Relaxed crystal structures

CsCuMnF6 (C2/c), relaxed in r2SCAN+U:
{"group": "I2/a", "cell": {"a": 7.054, "b": 10.542, "c": 7.552, "beta": 88.91}, "sites": [["Cs", "4e", 0.25, 0.6304, 0], ["Cu", "4a", 0, 0, 0], ["Mn", "4d", 0.25, 0.25, 0.25], ["F", "4e", 0.25, 0.9305, 0], ["F", "4e", 0.25, 0.3153, 0], ["F", "8f", 0.0486, 0.1486, 0.2057], ["F", "8f", 0.0678, 0.1114, 0.8077]]}
